Relaxed crystal structures

SmCrS3 (Pnma), relaxed in r2SCAN:
{"group": "Pnma", "cell": {"a": 7.672, "b": 3.75, "c": 13.038}, "sites": [["Sm", "4c", 0.091, 0.25, 0.1712], ["Cr", "4c", 0.3449, 0.25, 0.9488], ["S", "4c", 0.1941, 0.25, 0.7894], ["S", "4c", 0.3392, 0.25, 0.5056], ["S", "4c", 0.4834, 0.25, 0.1111]]}

SmCrO3 (Pnma), relaxed in r2SCAN:
{"group": "Pnma", "cell": {"a": 5.526, "b": 7.645, "c": 5.35}, "sites": [["Sm", "4c", 0.0558, 0.25, 0.9866], ["Cr", "4b", 0, 0, 0.5], ["O", "4c", 0.4764, 0.25, 0.0889], ["O", "8d", 0.2946, 0.0468, 0.7032]]}

Ba2CrRuO6 (P63mc), relaxed in r2SCAN:
{"group": "P6_3mc", "cell": {"a": 5.75, "c": 9.536}, "sites": [["Ba", "2a", 0, 0, 0], ["Ba", "2b", "1/3", "2/3", 0.2469], ["Cr", "2b", "1/3", "2/3", 0.6081], ["Ru", "2b", "1/3", "2/3", 0.882], ["O", "6c", 0.4975, 0.5025, -0.0058], ["O", "6c", 0.184, 0.816, 0.7472]]}

Ba2CrRuO6 (P-3m1), relaxed in r2SCAN:
{"group": "P-3m1", "cell": {"a": 5.692, "c": 13.921}, "sites": [["Ba", "2c", 0, 0, 0.2509], ["Ba", "2d", "1/3", "2/3", 0.0912], ["Ba", "2d", "1/3", "2/3", 0.4094], ["Cr", "1a", 0, 0, 0], ["Ru", "1b", 0, 0, 0.5], ["Ru", "2d", "1/3", "2/3", 0.8433], ["Cr", "2d", "1/3", "2/3", 0.6558], ["O", "6i", 0.5166, 0.4834, 0.2499], ["O", "6i", 0.8343, 0.1657, 0.0799], ["O", "6i", 0.8353, 0.1647, 0.4196]]}

Ba2CrOsO6 (P63mc), relaxed in r2SCAN:
{"group": "P6_3mc", "cell": {"a": 5.735, "c": 9.455}, "sites": [["Ba", "2a", 0, 0, 0], ["Ba", "2b", "1/3", "2/3", 0.2419], ["Cr", "2b", "1/3", "2/3", 0.6021], ["Os", "2b", "1/3", "2/3", 0.8754], ["O", "6c", 0.4992, 0.5008, -0.0097], ["O", "6c", 0.1822, 0.8178, 0.7398]]}

Ba2CrRuO6 (P-6m2), relaxed in r2SCAN:
{"group": "P-6m2", "cell": {"a": 5.714, "c": 9.455}, "sites": [["Ba", "2g", 0, 0, 0.2268], ["Ba", "1e", "2/3", "1/3", 0], ["Ba", "1d", "1/3", "2/3", 0.5], ["Cr", "2h", "1/3", "2/3", 0.134], ["Ru", "2i", "2/3", "1/3", 0.3577], ["O", "6n", 0.5003, 0.4997, 0.2487], ["O", "3j", 0.1842, 0.8158, 0], ["O", "3k", 0.8163, 0.1837, 0.5]]}

BaSrCrRuO6 (F-43m), relaxed in r2SCAN:
{"group": "F-43m", "cell": {"a": 7.863}, "sites": [["Ba", "4c", 0.25, 0.25, 0.25], ["Sr", "4d", 0.75, 0.75, 0.75], ["Cr", "4a", 0, 0, 0], ["Ru", "4b", 0.5, 0.5, 0.5], ["O", "24f", 0.2506, 0, 0]]}

Sr2CrRuO6 (Fm-3m), relaxed in r2SCAN:
{"group": "Fm-3m", "cell": {"a": 7.769}, "sites": [["Sr", "8c", 0.25, 0.25, 0.25], ["Cr", "4a", 0, 0, 0], ["Ru", "4b", 0.5, 0.5, 0.5], ["O", "24e", 0.2499, 0, 0]]}

BaSrCrRuO6 (P63mc), relaxed in r2SCAN:
{"group": "P6_3mc", "cell": {"a": 5.649, "c": 9.286}, "sites": [["Ba", "2a", 0, 0, 0], ["Sr", "2b", "1/3", "2/3", 0.2472], ["Cr", "2b", "1/3", "2/3", 0.6089], ["Ru", "2b", "1/3", "2/3", 0.8823], ["O", "6c", 0.5004, 0.4996, -0.0026], ["O", "6c", 0.18, 0.82, 0.7461]]}

BaSrCrRuO6 (P3m1), relaxed in r2SCAN:
{"group": "P3m1", "cell": {"a": 5.621, "c": 13.763}, "sites": [["Sr", "1a", 0, 0, 0.252], ["Sr", "1a", 0, 0, 0.7473], ["Ba", "1b", "1/3", "2/3", 0.0923], ["Ba", "1c", "2/3", "1/3", 0.9074], ["Sr", "1b", "1/3", "2/3", 0.4047], ["Ba", "1c", "2/3", "1/3", 0.5897], ["Cr", "1a", 0, 0, -0.0003], ["Ru", "1a", 0, 0, 0.4979], ["Ru", "1b", "1/3", "2/3", 0.8409], ["Ru", "1c", "2/3", "1/3", 0.1589], ["Cr", "1b", "1/3", "2/3", 0.6539], ["Cr", "1c", "2/3", "1/3", 0.3428], ["O", "3d", 0.5117, 0.4883, 0.2514], ["O", "3d", 0.4864, 0.5136, 0.748], ["O", "3d", 0.836, 0.164, 0.0824], ["O", "3d", 0.1637, 0.8363, 0.9172], ["O", "3d", 0.8367, 0.1633, 0.4156], ["O", "3d", 0.1647, 0.8353, 0.5791]]}
